Relaxed structures: Pm-3m LaSn3(111) on P-3m1 PtSe2(0001)

1 cell of LaSn3(111) on 3 of PtSe2(0001), with [1-10] along [1-100]; the film is strained by −4.4% and −4.4% in the plane and +3.5% along its normal. The learned potential PET-MAD placed the film on the substrate, for up to three pairs of terminations. DFT then relaxed up to 6 Å on each side of the interface, with the rest of the substrate held and the rest of the film rigid, and the same atoms of each slab alone.

The interface (5 La, 9 Pt, 18 Se and 15 Sn atoms), relaxed in r2SCAN+rVV10:
47
Lattice="0 6.461 0 -5.5954 -3.2305 0 0 0 40.96" pbc="T T F"
Se -5.59 1.076 6.798
Se -1.86 1.076 6.798
Se -3.725 4.306 6.798
Pt -3.725 -0.001 8.103
Pt -5.59 3.23 8.103
Pt -1.86 3.23 8.103
Se -5.593 -1.078 9.389
Se -3.728 2.153 9.389
Se -1.863 5.383 9.389
Se -3.73 -2.154 12.089
Se -1.865 1.077 12.089
Se 0 4.307 12.089
Pt -3.73 0 13.392
Pt 0 0 13.392
Pt -1.865 3.231 13.392
Se -1.865 -1.077 14.694
Se -3.73 2.154 14.694
Se 0 2.154 14.694
Se -1.849 1.054 17.277
Se -3.747 4.245 17.279
Se -0.033 4.299 17.275
Pt -3.742 -0.032 18.513
Pt -1.876 3.195 18.586
Pt -0.013 6.428 18.602
Se -3.739 2.107 19.924
Se -0.003 2.138 19.922
Se -1.895 5.342 19.924
La -3.749 -0.069 22.148
Sn -3.736 3.228 22.932
Sn -0.83 4.917 22.881
Sn -0.957 1.552 22.955
Sn -4.58 1.694 25.547
Sn -4.56 -1.458 25.577
Sn -1.84 0.102 25.577
La -1.793 3.339 25.873
La -5.504 -3.093 28.57
Sn -2.707 -1.477 28.57
Sn -5.504 0.138 28.57
Sn -2.707 1.753 28.57
La -3.644 0.14 31.282
Sn -0.82 1.715 31.393
Sn -3.7 3.373 31.404
Sn -0.815 5.039 31.404
La -1.779 3.372 34.009
Sn -4.584 -1.487 34.289
Sn -1.746 0.144 34.296
Sn -4.592 1.787 34.275

The strained slab of Pm-3m LaSn3(111) alone (5 La and 15 Sn atoms), relaxed in r2SCAN+rVV10:
20
Lattice="0 6.461 0 -5.5954 -3.2305 0 0 0 25.6" pbc="T T F"
Sn -0.931 4.764 7.04
Sn -0.94 1.555 7.102
Sn -3.703 3.151 7.1
La -3.729 -0.083 7.304
Sn -4.65 -1.674 9.943
Sn -1.784 -0.021 9.907
Sn -4.651 1.633 9.906
La -1.831 3.208 10.09
Sn -5.556 -0.011 12.815
Sn -2.758 1.605 12.815
La -5.556 3.22 12.815
Sn -2.758 4.835 12.815
La -3.696 -0.009 15.527
Sn -0.872 1.566 15.638
Sn -3.751 3.225 15.648
Sn -0.866 4.891 15.648
La -1.83 3.224 18.254
Sn -4.635 -1.635 18.534
Sn -1.797 -0.004 18.541
Sn -4.644 1.638 18.52
